Relaxed structures: Ir(111) on LiF(001) (rock salt structure)

The metal film is strained to fit the substrate, and the learned potential PET-MAD placed it. DFT then relaxed the substrate's upper half and the film's two nearest planes, with the rest of the film rigid.

The substrate's slab alone (55 F and 55 Li atoms), relaxed in r2SCAN+rVV10:
110
Lattice="2.8095 8.4285 0 -8.4285 5.619 0 0 0 28.6865" pbc="T T F"
F -1.405 1.407 5.5
F -4.215 4.216 5.5
F -1.405 4.216 5.5
F 1.404 4.216 5.5
F -7.024 7.026 5.5
F -4.215 7.026 5.5
F -1.405 7.026 5.5
F 1.404 7.026 5.5
F -4.215 9.835 5.5
F -1.405 9.835 5.5
F -4.215 12.645 5.5
Li 0 0.003 5.559
Li -2.809 2.812 5.559
Li 0 2.812 5.559
Li -5.619 5.622 5.559
Li -2.809 5.622 5.559
Li 0 5.622 5.559
Li -5.619 8.431 5.559
Li -2.809 8.431 5.559
Li 0 8.431 5.559
Li -5.619 11.241 5.559
Li -2.809 11.241 5.559
F 0 0.002 7.512
Li -1.404 1.407 7.5
F -2.809 2.812 7.512
F 0 2.812 7.512
Li -4.214 4.216 7.5
Li -1.404 4.216 7.5
Li 1.405 4.216 7.5
F -5.619 5.621 7.512
F -2.809 5.621 7.512
F 0 5.621 7.512
Li -7.023 7.026 7.5
Li -4.214 7.026 7.5
Li -1.404 7.026 7.5
Li 1.405 7.026 7.5
F -5.619 8.431 7.512
F -2.809 8.431 7.512
F 0 8.431 7.512
Li -4.214 9.835 7.5
Li -1.404 9.835 7.5
F -5.619 11.24 7.512
F -2.809 11.24 7.512
Li -4.214 12.645 7.5
Li 0 0 9.497
F -1.405 1.405 9.497
Li -2.809 2.809 9.497
Li 0 2.81 9.497
F -4.214 4.214 9.497
F -1.405 4.214 9.497
F 1.405 4.214 9.497
Li -5.619 5.619 9.497
Li -2.81 5.619 9.497
Li 0 5.619 9.497
F -7.024 7.024 9.497
F -4.214 7.024 9.497
F -1.405 7.024 9.497
F 1.405 7.024 9.497
Li -5.619 8.428 9.497
Li -2.81 8.428 9.497
Li 0 8.428 9.497
F -4.214 9.833 9.497
F -1.405 9.833 9.497
Li -5.619 11.238 9.497
Li -2.809 11.238 9.497
F -4.214 12.643 9.497
Li -1.407 1.402 11.489
F -2.812 2.807 11.477
F -0.003 2.807 11.477
Li -4.217 4.211 11.489
Li -1.407 4.211 11.489
Li 1.402 4.211 11.489
F -5.622 5.616 11.477
F -2.812 5.616 11.477
F -0.003 5.616 11.477
Li -7.027 7.021 11.489
Li -4.217 7.021 11.489
Li -1.408 7.021 11.489
Li 1.402 7.021 11.489
F -5.622 8.426 11.477
F -2.812 8.426 11.477
F -0.003 8.426 11.477
F 2.807 8.426 11.477
Li -4.217 9.83 11.489
Li -1.407 9.83 11.489
F -5.622 11.235 11.477
F -2.812 11.235 11.477
Li -4.217 12.64 11.489
Li -2.814 2.808 13.426
Li -0.004 2.808 13.426
Li -5.623 5.617 13.426
Li -2.814 5.617 13.426
Li -0.004 5.617 13.426
Li -5.623 8.427 13.426
Li -2.814 8.427 13.426
Li -0.004 8.427 13.426
Li 2.805 8.427 13.426
Li -5.623 11.236 13.426
Li -2.814 11.236 13.426
F -1.407 1.398 13.485
F -4.216 4.208 13.485
F -1.407 4.208 13.485
F 1.403 4.208 13.485
F -7.026 7.017 13.485
F -4.216 7.017 13.485
F -1.407 7.017 13.485
F 1.403 7.017 13.485
F -4.216 9.827 13.485
F -1.407 9.827 13.485
F -4.216 12.636 13.485

The strained film alone (56 Ir atoms), relaxed in r2SCAN+rVV10:
56
Lattice="2.8095 8.4285 0 -8.4285 5.619 0 0 0 28.6865" pbc="T T F"
Ir -1.856 2.204 15.836
Ir -4.465 3.208 15.836
Ir 0.151 3.81 15.836
Ir -2.458 4.813 15.836
Ir -5.066 5.817 15.836
Ir -0.451 6.419 15.836
Ir -7.675 6.82 15.836
Ir -3.06 7.422 15.836
Ir 1.556 8.024 15.836
Ir -5.669 8.425 15.836
Ir -1.053 9.028 15.836
Ir -3.662 10.031 15.836
Ir -6.271 11.034 15.836
Ir -4.264 12.64 15.836
Ir -0.794 1.05 18.026
Ir -1.396 3.659 18.026
Ir -4.005 4.663 18.026
Ir 0.611 5.265 18.026
Ir -6.614 5.666 18.026
Ir -1.998 6.268 18.026
Ir -4.607 7.271 18.026
Ir 0.009 7.873 18.026
Ir -7.216 8.275 18.026
Ir -2.6 8.877 18.026
Ir -5.209 9.88 18.026
Ir -0.593 10.482 18.026
Ir -3.202 11.486 18.026
Ir -5.811 12.489 18.026
Ir -0.333 2.491 20.21
Ir -2.941 3.495 20.21
Ir -5.55 4.498 20.21
Ir -0.934 5.1 20.21
Ir -8.159 5.502 20.21
Ir -3.543 6.104 20.21
Ir 1.072 6.706 20.21
Ir -6.152 7.107 20.21
Ir -1.537 7.709 20.21
Ir -4.145 8.712 20.21
Ir 0.47 9.314 20.21
Ir -6.754 9.716 20.21
Ir -2.139 10.318 20.21
Ir -4.747 11.321 20.21
Ir -1.871 2.291 22.424
Ir -4.48 3.294 22.424
Ir 0.136 3.896 22.424
Ir -2.473 4.9 22.424
Ir -5.082 5.903 22.424
Ir -0.466 6.505 22.424
Ir -7.691 6.906 22.424
Ir -3.075 7.508 22.424
Ir 1.54 8.11 22.424
Ir -5.684 8.512 22.424
Ir -1.068 9.114 22.424
Ir -3.677 10.117 22.424
Ir -6.286 11.121 22.424
Ir -4.279 12.726 22.424
